Relaxed crystal structures

V2GeN (P63/mmc), relaxed in PBEsol:
{"group": "P6_3/mmc", "cell": {"a": 2.956, "c": 12.016}, "sites": [["V", "4f", "1/3", "2/3", 0.5856], ["Ge", "2c", "1/3", "2/3", 0.25], ["N", "2a", 0, 0, 0]]}
